Relaxed crystal structures

Sr2Cu2HfS5 (C2/m), relaxed in r2SCAN:
{"group": "C2/m", "cell": {"a": 13.046, "b": 3.864, "c": 9.147, "beta": 116.59}, "sites": [["Sr", "4i", 0.1737, 0, 0.7042], ["Cu", "4i", 0.4433, 0, 0.7055], ["Hf", "2a", 0, 0, 0], ["S", "2d", 0, 0.5, 0.5], ["S", "4i", 0.1532, 0, 0.2972], ["S", "4i", 0.3862, 0, 0.0558]]}

CuSbS2 (Cmc21), relaxed in r2SCAN:
{"group": "Cmc2_1", "cell": {"a": 3.815, "b": 15.4, "c": 6.056}, "sites": [["Cu", "4a", 0, 0.9242, 0.751], ["Sb", "4a", 0, 0.3319, 0.237], ["S", "4a", 0, 0.356, 0.6325], ["S", "4a", 0, 0.935, 0.1268]]}

CuScSeS (P3m1), relaxed in r2SCAN:
{"group": "P3m1", "cell": {"a": 3.789, "c": 6.192}, "sites": [["Sc", "1a", 0, 0, 0], ["Cu", "1c", "2/3", "1/3", 0.3707], ["S", "1b", "1/3", "2/3", 0.2468], ["Se", "1c", "2/3", "1/3", 0.7587]]}

CuScSeS (C2/m), relaxed in r2SCAN:
{"group": "C2/m", "cell": {"a": 13.948, "b": 3.78, "c": 6.601, "beta": 115.72}, "sites": [["Sc", "4i", 0.7466, 0, 0.2351], ["Cu", "4i", 0.9352, 0, 0.109], ["Se", "4i", 0.1269, 0, 0.3069], ["S", "4i", 0.3654, 0, 0.1912]]}

PbCuScS3 (P21/m), relaxed in r2SCAN:
{"group": "P2_1/m", "cell": {"a": 7.988, "b": 3.803, "c": 9.994, "beta": 124.75}, "sites": [["Pb", "2e", 0.4611, 0.25, 0.7592], ["Sc", "2e", 0.0132, 0.25, 0.8369], ["Cu", "2e", 0.0043, 0.75, 0.5884], ["S", "2e", 0.7934, 0.75, 0.845], ["S", "2e", 0.2544, 0.75, 0.8657], ["S", "2e", 0.7985, 0.25, 0.5264]]}

PbCuScS3 (C2/m), relaxed in r2SCAN:
{"group": "C2/m", "cell": {"a": 17.957, "b": 3.812, "c": 10.204, "beta": 132.48}, "sites": [["Pb", "4i", 0.4773, 0, 0.7865], ["Sc", "4i", 0.2462, 0, 0.8375], ["Cu", "4i", 0.7584, 0, 0.5952], ["S", "4i", 0.6425, 0, 0.8142], ["S", "4i", 0.8665, 0, 0.8972], ["S", "4i", 0.1518, 0, 0.5017]]}
